Relaxed point defects in BaMgO2 (P3121)

Each is one defect in a periodic cell, named by the atoms that it adds and removes. Nearby atoms may have rearranged, and its site needn't be the most stable one. Unless it was free, the lattice is the bulk crystal's, which may come from another functional.

One O vacancy (Ba18Mg18O35), relaxed in r2SCAN:
71
Lattice="-8.852 -5.1107 0 8.852 -5.1107 0 0 0 13.5059" pbc="T T T"
Ba -3.968 -6.871 0.006
Ba 1.936 -6.883 0
Ba -1.009 -1.754 0.015
O -5.088 -4.435 0.248
O 0.813 -4.453 0.306
O 6.716 -4.45 0.269
Mg -1.253 -8.055 1.108
Mg -4.19 -2.948 1.127
Mg 1.697 -2.928 1.121
O 0.49 -8.017 1.984
O -2.445 -2.956 1.978
O 3.438 -2.905 1.977
Ba -6.78 -5.102 2.243
Ba 4.947 -5.111 2.241
Ba -0.909 -5.141 2.288
O -2.47 -7.339 2.506
O 3.458 -7.336 2.532
O 0.49 -2.129 2.485
Mg -1.246 -2.155 3.348
Mg -4.209 -7.296 3.391
Mg 1.711 -7.283 3.386
O -5.113 -5.794 4.243
O 6.672 -5.793 4.203
O 0.83 -5.785 4.259
Ba -0.992 -8.567 4.387
Ba -3.914 -3.394 4.518
Ba 1.865 -3.341 4.49
O 1.639 -8.712 4.763
O 4.547 -3.619 4.768
O -1.188 -3.531 4.755
Mg -6.366 -5.109 5.629
Mg 5.448 -5.116 5.611
Mg -0.5 -5.142 5.652
O 4.658 -6.659 6.494
O 1.658 -1.536 6.503
Ba 1.976 -6.86 6.739
Ba -4.106 -6.935 6.755
Ba -1.036 -1.779 6.763
O -5.127 -4.443 7.035
O 6.706 -4.394 6.977
O 0.781 -4.472 7.062
Mg -1.247 -8.033 7.86
Mg -4.198 -2.963 7.893
Mg 1.673 -2.961 7.897
O 0.484 -8 8.735
O 3.419 -2.955 8.762
O -2.463 -2.902 8.772
Ba -6.837 -5.103 9.009
Ba 5.003 -5.124 9.004
Ba -0.912 -5.073 9.084
O -2.471 -7.283 9.226
O 3.448 -7.295 9.279
O 0.485 -2.192 9.287
Mg -4.203 -7.279 10.121
Mg 1.701 -7.27 10.132
Mg -1.249 -2.156 10.155
O -5.092 -5.771 10.964
O 0.821 -5.779 11.021
O 6.714 -5.76 10.985
Ba -1.023 -8.442 11.248
Ba -3.968 -3.343 11.263
Ba 1.949 -3.35 11.259
O 1.643 -8.702 11.516
O -1.289 -3.58 11.548
O 4.626 -3.576 11.524
Mg -6.342 -5.112 12.365
Mg -0.435 -5.101 12.414
Mg 5.465 -5.106 12.384
O -1.302 -6.635 13.229
O 4.606 -6.626 13.245
O 1.666 -1.531 13.214
